Relaxed structures from a DFT study of S substituting for Ti at the coincidence interface of C54 TiSi2(001) with Si-terminated 3C-SiC(111)

They can include metastable forms and reference structures, such as a clean host or a free molecule. Learned potentials proposed many of the starting structures, and made any amorphous part.

A slab (C28SSi70Ti20, net moment 1 μB), relaxed in r2SCAN with the first 23 atoms held:
119
Lattice="7.1153 4.1324 0 -7.1577 4.1324 0 0 0 36.32" pbc="T T F"
Si 2.013 2.316 14.02
Si -1.06 2.913 13.993
Si 0.956 5.28 13.977
Si -2.12 5.855 14.02
Si -0.066 8.226 14.012
Si -4.133 3.515 14.056
Si 4.022 4.667 14.057
C -3.802 5.279 14.547
C 0.277 1.771 14.618
C -0.731 4.649 14.614
C -2.76 2.281 14.693
C 5.426 3.492 14.686
C 2.333 4.121 14.692
C 1.263 7.054 14.693
Ti -1.344 1.059 16.422
Si 0.933 2.021 16.514
Si -1.376 4.418 16.481
Ti 0.907 5.341 16.52
Si -3.173 2.805 16.6
Si 2.775 3.618 16.587
Si -6.112 3.726 16.58
Si -1.448 6.82 16.588
Ti -3.806 5.271 16.728
Si 2.006 2.318 6.502
Si -1.057 2.916 6.505
Si -4.112 3.499 6.5
Si 4.035 4.677 6.502
Si 0.969 5.273 6.504
Si -2.089 5.854 6.5
Si -0.062 8.226 6.504
C 0.304 1.733 7.103
C -2.753 2.316 7.102
C 5.397 3.494 7.098
C 2.332 4.092 7.1
C -0.728 4.682 7.11
C -3.79 5.271 7.102
C 1.302 7.046 7.101
Si 0.304 1.729 9.001
Si -2.756 2.318 8.999
Si 5.394 3.498 8.995
Si 2.332 4.09 8.998
Si -0.733 4.682 9.003
Si -3.791 5.273 8.999
Si 1.302 7.044 9
C -1.395 1.134 9.616
C 3.696 2.912 9.617
C 0.629 3.503 9.615
C -2.432 4.091 9.619
C -5.487 4.682 9.621
C 2.664 5.857 9.62
C -0.396 6.454 9.614
Si -1.398 1.135 11.506
Si 3.695 2.909 11.511
Si 0.625 3.494 11.501
Si -2.439 4.093 11.512
Si -5.484 4.684 11.516
Si 2.671 5.859 11.512
Si -0.405 6.46 11.501
C 1.987 2.336 12.121
C -1.083 2.905 12.113
C -4.131 3.482 12.143
C 0.964 5.272 12.117
C -2.089 5.87 12.121
C -0.07 8.229 12.126
C 4.029 4.672 12.152
Ti -0.23 3.203 18.558
Si -0.165 0.466 18.717
Si -2.613 1.713 18.679
Ti -4.899 3.179 18.683
Ti 4.454 3.222 18.677
Si 2.186 4.676 18.696
Si -0.289 5.94 18.739
Si 2.1 1.78 18.831
Si -2.561 4.635 18.832
Si -0.26 1.815 20.803
Ti -2.598 3.167 20.847
Si -0.19 4.58 20.809
Ti 2.151 3.233 20.862
Si -4.974 4.563 20.863
Si 4.585 4.585 20.857
Si 2.087 5.95 20.861
Si -2.641 5.976 20.866
Ti -0.246 7.334 20.862
Ti 0.969 1.138 22.97
Si -1.36 2.536 22.975
Si 3.375 2.527 22.99
Si -3.819 3.883 22.975
Si 0.913 3.868 22.997
Si 5.678 3.87 22.981
Ti -1.413 5.268 22.959
Ti 3.333 5.259 22.976
Si 0.989 6.669 22.993
Ti -1.41 1.129 25.108
Si -3.77 2.537 25.08
Si 1.017 2.525 25.122
Si -6.247 3.882 25.123
Si -1.458 3.867 25.095
Si 3.326 3.875 25.133
Ti -3.798 5.271 25.126
Ti 0.973 5.262 25.145
Si -1.39 6.655 25.126
Si -2.522 2.029 27.176
Ti -5.033 3.158 27.244
Si -2.581 4.52 27.249
Si -0.341 5.77 27.236
Si -0.19 0.617 27.278
Si 2.114 1.796 27.308
Ti -0.203 3.193 27.305
Ti 4.548 3.152 27.273
Si 2.138 4.503 27.276
Si 0.148 7.214 28.993
Si -4.118 4.503 29.104
Si 3.248 5.716 29.103
Ti 2.722 3.183 29.443
Si -1.399 2.315 29.45
Ti -1.693 5.475 29.507
Si 5.225 4.095 29.703
Si 0.318 4.022 29.82
S -3.783 5.444 30.961

A slab (C28Si70Ti21, net moment 3.6 μB), relaxed in r2SCAN with the first 23 atoms held:
119
Lattice="7.1153 4.1324 0 -7.1577 4.1324 0 0 0 36.32" pbc="T T F"
Si 2.013 2.316 14.02
Si -1.06 2.913 13.993
Si 0.956 5.28 13.977
Si -2.12 5.855 14.02
Si -0.066 8.226 14.012
Si -4.133 3.515 14.056
Si 4.022 4.667 14.057
C -3.802 5.279 14.547
C 0.277 1.771 14.618
C -0.731 4.649 14.614
C -2.76 2.281 14.693
C 5.426 3.492 14.686
C 2.333 4.121 14.692
C 1.263 7.054 14.693
Ti -1.344 1.059 16.422
Si 0.933 2.021 16.514
Si -1.376 4.418 16.481
Ti 0.907 5.341 16.52
Si -3.173 2.805 16.6
Si 2.775 3.618 16.587
Si -6.112 3.726 16.58
Si -1.448 6.82 16.588
Ti -3.806 5.271 16.728
Si 2.006 2.318 6.502
Si -1.057 2.916 6.505
Si -4.112 3.499 6.5
Si 4.035 4.677 6.502
Si 0.969 5.273 6.504
Si -2.089 5.854 6.5
Si -0.062 8.226 6.504
C 0.304 1.733 7.103
C -2.753 2.316 7.102
C 5.397 3.494 7.098
C 2.332 4.092 7.1
C -0.728 4.682 7.11
C -3.79 5.271 7.102
C 1.302 7.046 7.101
Si 0.304 1.729 9.001
Si -2.756 2.318 8.999
Si 5.394 3.498 8.995
Si 2.331 4.09 8.998
Si -0.733 4.682 9.003
Si -3.792 5.273 8.999
Si 1.302 7.043 9
C -1.395 1.134 9.617
C 3.695 2.912 9.617
C 0.629 3.502 9.615
C -2.432 4.091 9.619
C -5.487 4.681 9.622
C 2.664 5.857 9.62
C -0.396 6.454 9.615
Si -1.398 1.134 11.507
Si 3.695 2.909 11.511
Si 0.625 3.494 11.501
Si -2.439 4.093 11.512
Si -5.484 4.683 11.516
Si 2.671 5.859 11.512
Si -0.405 6.46 11.501
C 1.986 2.335 12.121
C -1.083 2.905 12.113
C -4.131 3.482 12.143
C 0.964 5.272 12.117
C -2.089 5.869 12.121
C -0.07 8.229 12.126
C 4.029 4.672 12.152
Ti -0.232 3.201 18.56
Si -0.167 0.464 18.716
Si -2.613 1.709 18.678
Ti -4.9 3.177 18.685
Ti 4.453 3.219 18.678
Si 2.185 4.674 18.695
Si -0.288 5.94 18.738
Si 2.098 1.776 18.83
Si -2.564 4.635 18.832
Si -0.262 1.808 20.803
Ti -2.598 3.164 20.841
Si -0.195 4.581 20.81
Ti 2.15 3.232 20.858
Si -4.976 4.564 20.865
Si 4.583 4.584 20.86
Si 2.089 5.946 20.861
Si -2.642 5.971 20.869
Ti -0.248 7.331 20.859
Ti 0.966 1.136 22.977
Si -1.366 2.541 22.969
Si 3.366 2.524 22.989
Si -3.816 3.873 22.972
Si 0.914 3.864 22.987
Si 5.68 3.862 22.976
Ti -1.418 5.263 22.972
Ti 3.33 5.257 22.983
Si 0.986 6.667 22.984
Ti -1.413 1.122 25.081
Si -3.772 2.536 25.089
Si 1.006 2.547 25.121
Si -6.218 3.865 25.117
Si -1.444 3.858 25.11
Si 3.332 3.876 25.149
Ti -3.797 5.262 25.11
Ti 0.972 5.268 25.119
Si -1.402 6.654 25.145
Si -0.158 0.622 27.209
Si -2.53 2.012 27.165
Si 2.118 4.498 27.238
Si -0.327 5.768 27.212
Si 2.097 1.777 27.258
Ti 4.524 3.142 27.323
Ti -5.006 3.179 27.289
Si -2.608 4.487 27.26
Ti -0.215 3.181 27.367
Si 0.004 7.323 28.942
Si 3.332 5.573 29.079
Si -4.092 4.756 29.209
Si -1.289 1.835 29.434
Ti 2.472 3.171 29.367
Ti -1.58 5.402 29.43
Si 4.989 3.777 30.012
Si 0.049 3.582 30.156
Ti -3.39 6.023 31.288

A slab (C28SSi70Ti20, net moment 1 μB), relaxed in r2SCAN with the first 23 atoms held:
119
Lattice="7.1153 4.1324 0 -7.1577 4.1324 0 0 0 36.32" pbc="T T F"
Si 2.013 2.316 14.02
Si -1.06 2.913 13.993
Si 0.956 5.28 13.977
Si -2.12 5.855 14.02
Si -0.066 8.226 14.012
Si -4.133 3.515 14.056
Si 4.022 4.667 14.057
C -3.802 5.279 14.547
C 0.277 1.771 14.618
C -0.731 4.649 14.614
C -2.76 2.281 14.693
C 5.426 3.492 14.686
C 2.333 4.121 14.692
C 1.263 7.054 14.693
Ti -1.344 1.059 16.422
Si 0.933 2.021 16.514
Si -1.376 4.418 16.481
Ti 0.907 5.341 16.52
Si -3.173 2.805 16.6
Si 2.775 3.618 16.587
Si -6.112 3.726 16.58
Si -1.448 6.82 16.588
Ti -3.806 5.271 16.728
Si 2.006 2.318 6.502
Si -1.057 2.916 6.505
Si -4.112 3.499 6.5
Si 4.035 4.677 6.502
Si 0.969 5.273 6.504
Si -2.089 5.854 6.5
Si -0.062 8.226 6.504
C 0.304 1.733 7.103
C -2.753 2.316 7.102
C 5.397 3.494 7.098
C 2.332 4.092 7.1
C -0.728 4.682 7.11
C -3.79 5.271 7.102
C 1.302 7.046 7.101
Si 0.304 1.729 9.001
Si -2.756 2.318 8.999
Si 5.394 3.498 8.995
Si 2.331 4.09 8.998
Si -0.733 4.682 9.003
Si -3.791 5.273 8.999
Si 1.302 7.044 9
C -1.395 1.134 9.616
C 3.695 2.912 9.617
C 0.629 3.503 9.615
C -2.433 4.092 9.619
C -5.487 4.682 9.622
C 2.664 5.857 9.62
C -0.396 6.454 9.614
Si -1.398 1.135 11.507
Si 3.695 2.909 11.511
Si 0.625 3.494 11.501
Si -2.439 4.093 11.512
Si -5.484 4.684 11.516
Si 2.671 5.859 11.512
Si -0.405 6.46 11.501
C 1.986 2.336 12.121
C -1.083 2.905 12.113
C -4.131 3.482 12.143
C 0.964 5.272 12.117
C -2.089 5.87 12.121
C -0.07 8.229 12.126
C 4.029 4.672 12.152
Ti -0.231 3.202 18.558
Si -0.168 0.466 18.715
Si -2.611 1.711 18.679
Ti -4.899 3.177 18.683
Ti 4.453 3.218 18.678
Si 2.183 4.671 18.694
Si -0.289 5.937 18.738
Si 2.098 1.779 18.828
Si -2.562 4.632 18.832
Si -0.265 1.813 20.801
Ti -2.599 3.166 20.848
Si -0.191 4.581 20.811
Ti 2.147 3.23 20.861
Si -4.971 4.563 20.864
Si 4.583 4.58 20.856
Si 2.092 5.946 20.858
Si -2.637 5.969 20.868
Ti -0.245 7.333 20.855
Ti 0.964 1.14 22.967
Si -1.365 2.549 22.978
Si 3.361 2.515 22.986
Si -3.819 3.868 22.98
Si 0.909 3.864 22.994
Si 5.686 3.864 22.97
Ti -1.423 5.252 22.975
Ti 3.337 5.255 22.982
Si 0.98 6.645 22.97
Ti -1.407 1.138 25.078
Si -3.739 2.523 25.087
Si 0.983 2.538 25.129
Si 3.311 3.843 25.122
Si -6.216 3.855 25.066
Ti -3.813 5.263 25.122
Ti 0.956 5.275 25.126
Si -1.422 6.671 25.101
Si -1.454 3.867 25.166
Si -0.171 0.454 27.183
Si -2.598 1.816 27.234
Ti -4.987 3.18 27.191
Si 2.171 4.543 27.223
Si -0.352 5.905 27.234
Si 2.091 1.757 27.291
Ti 4.516 3.178 27.34
Si -2.627 4.615 27.304
Ti -0.205 3.196 27.373
Si 5.623 4.896 29.235
Si 2.609 5.786 29.25
Si 0.498 7.323 29.174
Si -4.492 4.71 29.314
Ti -2.446 3.183 29.379
Ti 2.202 3.205 29.378
Si 0.082 4.838 29.468
S 4.547 3.086 29.869
Si -0.118 2.64 30.209

A slab (C28SSi70Ti20, net moment 7 μB), relaxed in r2SCAN with the first 23 atoms held:
119
Lattice="7.1153 4.1324 0 -7.1577 4.1324 0 0 0 36.32" pbc="T T F"
Si 2.013 2.316 14.02
Si -1.06 2.913 13.993
Si 0.956 5.28 13.977
Si -2.12 5.855 14.02
Si -0.066 8.226 14.012
Si -4.133 3.515 14.056
Si 4.022 4.667 14.057
C -3.802 5.279 14.547
C 0.277 1.771 14.618
C -0.731 4.649 14.614
C -2.76 2.281 14.693
C 5.426 3.492 14.686
C 2.333 4.121 14.692
C 1.263 7.054 14.693
Ti -1.344 1.059 16.422
Si 0.933 2.021 16.514
Si -1.376 4.418 16.481
Ti 0.907 5.341 16.52
Si -3.173 2.805 16.6
Si 2.775 3.618 16.587
Si -6.112 3.726 16.58
Si -1.448 6.82 16.588
Ti -3.806 5.271 16.728
Si 2.005 2.319 6.498
Si -1.055 2.909 6.499
Si -4.116 3.5 6.498
Si 4.033 4.681 6.498
Si 0.972 5.271 6.499
Si -2.091 5.861 6.495
Si -0.061 8.222 6.5
C 0.308 1.728 7.106
C -2.753 2.319 7.104
C 5.396 3.499 7.101
C 2.334 4.09 7.103
C -0.728 4.681 7.102
C -3.789 5.272 7.103
C 1.303 7.042 7.105
Si 0.306 1.727 9.002
Si -2.756 2.319 9
Si 5.394 3.5 8.997
Si 2.332 4.089 8.999
Si -0.733 4.682 8.998
Si -3.791 5.272 9
Si 1.302 7.042 9.002
C -1.395 1.135 9.617
C 3.696 2.912 9.618
C 0.629 3.503 9.613
C -2.432 4.092 9.618
C -5.486 4.681 9.623
C 2.665 5.856 9.621
C -0.397 6.454 9.614
Si -1.398 1.135 11.507
Si 3.695 2.909 11.511
Si 0.625 3.494 11.5
Si -2.438 4.093 11.511
Si -5.484 4.683 11.517
Si 2.671 5.859 11.512
Si -0.405 6.46 11.5
C 1.986 2.336 12.121
C -1.083 2.905 12.113
C -4.13 3.482 12.143
C 0.964 5.272 12.117
C -2.089 5.869 12.121
C -0.07 8.229 12.125
C 4.03 4.672 12.152
Ti -0.231 3.202 18.557
Si -0.165 0.465 18.717
Si -2.614 1.712 18.679
Ti -4.9 3.178 18.682
Ti 4.454 3.221 18.676
Si 2.186 4.675 18.696
Si -0.29 5.939 18.74
Si 2.099 1.779 18.831
Si -2.562 4.634 18.832
Si -0.26 1.813 20.803
Ti -2.599 3.166 20.847
Si -0.191 4.579 20.809
Ti 2.15 3.232 20.862
Si -4.974 4.562 20.862
Si 4.584 4.584 20.856
Si 2.087 5.948 20.861
Si -2.642 5.975 20.866
Ti -0.246 7.332 20.862
Ti 0.968 1.136 22.969
Si -1.361 2.535 22.975
Si 3.374 2.526 22.99
Si -3.82 3.882 22.974
Si 0.912 3.866 22.997
Si 5.678 3.868 22.981
Ti -1.414 5.266 22.959
Ti 3.332 5.257 22.976
Si 0.989 6.667 22.994
Ti -1.411 1.127 25.108
Si -3.772 2.535 25.079
Si 1.016 2.522 25.121
Si -6.247 3.88 25.123
Si -1.46 3.865 25.094
Si 3.326 3.873 25.134
Ti -3.799 5.269 25.126
Ti 0.973 5.26 25.146
Si -1.39 6.654 25.127
Si -2.525 2.029 27.174
Ti -5.035 3.154 27.245
Si -0.343 5.766 27.237
Si -0.192 0.615 27.277
Si 2.112 1.793 27.308
Ti 4.548 3.15 27.273
Ti -0.206 3.189 27.303
Si -2.583 4.517 27.25
Si 2.136 4.5 27.277
Si 0.145 7.212 28.992
Si -4.122 4.501 29.103
Si 3.253 5.711 29.104
Si -1.397 2.305 29.447
Ti 2.721 3.179 29.445
Ti -1.695 5.472 29.508
Si 5.223 4.088 29.707
Si 0.314 4.015 29.821
S -3.784 5.436 30.961

A slab (C28SSi70Ti20, net moment 7 μB), relaxed in r2SCAN with the first 23 atoms held:
119
Lattice="7.1153 4.1324 0 -7.1577 4.1324 0 0 0 36.32" pbc="T T F"
Si 2.013 2.316 14.02
Si -1.06 2.913 13.993
Si 0.956 5.28 13.977
Si -2.12 5.855 14.02
Si -0.066 8.226 14.012
Si -4.133 3.515 14.056
Si 4.022 4.667 14.057
C -3.802 5.279 14.547
C 0.277 1.771 14.618
C -0.731 4.649 14.614
C -2.76 2.281 14.693
C 5.426 3.492 14.686
C 2.333 4.121 14.692
C 1.263 7.054 14.693
Ti -1.344 1.059 16.422
Si 0.933 2.021 16.514
Si -1.376 4.418 16.481
Ti 0.907 5.341 16.52
Si -3.173 2.805 16.6
Si 2.775 3.618 16.587
Si -6.112 3.726 16.58
Si -1.448 6.82 16.588
Ti -3.806 5.271 16.728
Si 2.005 2.319 6.498
Si -1.055 2.908 6.499
Si -4.116 3.5 6.498
Si 4.033 4.68 6.498
Si 0.972 5.271 6.499
Si -2.091 5.861 6.495
Si -0.061 8.222 6.5
C 0.308 1.728 7.106
C -2.754 2.319 7.104
C 5.396 3.499 7.101
C 2.334 4.09 7.103
C -0.728 4.681 7.101
C -3.789 5.272 7.103
C 1.303 7.042 7.105
Si 0.305 1.727 9.002
Si -2.756 2.319 9
Si 5.394 3.499 8.996
Si 2.332 4.089 8.999
Si -0.733 4.682 8.998
Si -3.791 5.272 9
Si 1.302 7.042 9.002
C -1.395 1.135 9.617
C 3.696 2.911 9.618
C 0.629 3.503 9.613
C -2.432 4.092 9.618
C -5.486 4.681 9.623
C 2.664 5.856 9.621
C -0.397 6.453 9.614
Si -1.398 1.135 11.507
Si 3.695 2.909 11.511
Si 0.625 3.494 11.5
Si -2.438 4.093 11.511
Si -5.484 4.683 11.517
Si 2.671 5.859 11.512
Si -0.405 6.46 11.5
C 1.986 2.336 12.121
C -1.083 2.905 12.113
C -4.13 3.482 12.143
C 0.964 5.272 12.117
C -2.089 5.869 12.121
C -0.07 8.229 12.125
C 4.029 4.672 12.152
Ti -0.23 3.203 18.561
Si -0.167 0.465 18.716
Si -2.611 1.712 18.68
Ti -4.9 3.177 18.684
Ti 4.454 3.221 18.68
Si 2.184 4.675 18.695
Si -0.287 5.942 18.739
Si 2.1 1.777 18.828
Si -2.561 4.635 18.831
Si -0.262 1.813 20.804
Ti -2.596 3.167 20.845
Si -0.19 4.582 20.81
Ti 2.148 3.23 20.854
Si -4.97 4.564 20.862
Si 4.579 4.585 20.865
Si 2.092 5.945 20.864
Si -2.637 5.973 20.867
Ti -0.245 7.335 20.862
Ti 0.972 1.135 22.969
Si -1.363 2.545 22.976
Si 3.362 2.527 22.981
Si -3.815 3.866 22.973
Si 0.913 3.862 22.981
Si 5.687 3.871 22.983
Ti -1.42 5.265 22.969
Ti 3.333 5.263 22.999
Si 0.983 6.658 22.983
Ti -1.416 1.146 25.097
Si -3.774 2.544 25.121
Si 1.018 2.523 25.096
Si -6.224 3.859 25.115
Si -1.487 3.884 25.118
Si 3.344 3.853 25.136
Ti -3.805 5.26 25.096
Ti 0.954 5.26 25.108
Si -1.396 6.67 25.115
Si -0.15 0.618 27.189
Ti -0.2 3.216 27.206
Si 2.17 4.555 27.222
Si -0.341 5.782 27.246
Si -2.594 1.849 27.262
Si 2.225 1.825 27.27
Ti -5.021 3.179 27.287
Ti 4.593 3.209 27.307
Si -2.606 4.614 27.274
Si -0.306 7.31 29.074
Si -5.361 4.674 29.313
Si 2.213 5.718 29.303
Ti 2.231 3.147 29.41
Ti -2.67 3.304 29.414
Si 4.535 4.758 29.38
Si -0.256 2.032 29.46
Si -0.162 4.441 29.538
S -3.9 5.102 30.784
